Relaxed surfaces of Sc3RbO6Li2 (P2/m)

Miller indices refer to the conventional cell with roughly a = 16.3 Å, b = 3.2 Å, c = 5.5 Å, beta = 96.5°. A slab's termination, or an adsorbate's site, needn't be the most stable one. Unless it was free, the lattice is the bulk crystal's, which may come from another functional.

A (100) slab (4 Li, 12 O, 2 Rb and 6 Sc atoms), relaxed in r2SCAN+rVV10 with the first 10 atoms held:
24
Lattice="3.1425 0 0 0 5.5171 0 0 0 31.8731" pbc="T T F"
Li 0 0.666 12.402
Li 0 3.121 13.052
O 0 1.219 14.192
O 1.571 3.871 14.17
Sc 1.571 2.084 15.292
Sc 0 4.857 15.251
O 1.571 0.234 16.357
O 0 3.024 16.382
Rb 0 1.181 18.488
Rb 1.571 3.939 18.488
Li 0 2.583 8.164
O 1.571 3.512 8.998
O 0 0.926 9.122
Sc 0 4.58 10.064
Sc 1.571 1.777 10.243
O 1.571 5.454 11.231
O 0 2.679 11.27
O 1.571 2.162 20.648
O 0 4.829 20.575
Sc 1.571 0.287 21.615
Sc 0 2.99 21.804
O 0 1.11 22.725
O 1.571 4.076 22.874
Li 0 4.985 23.697
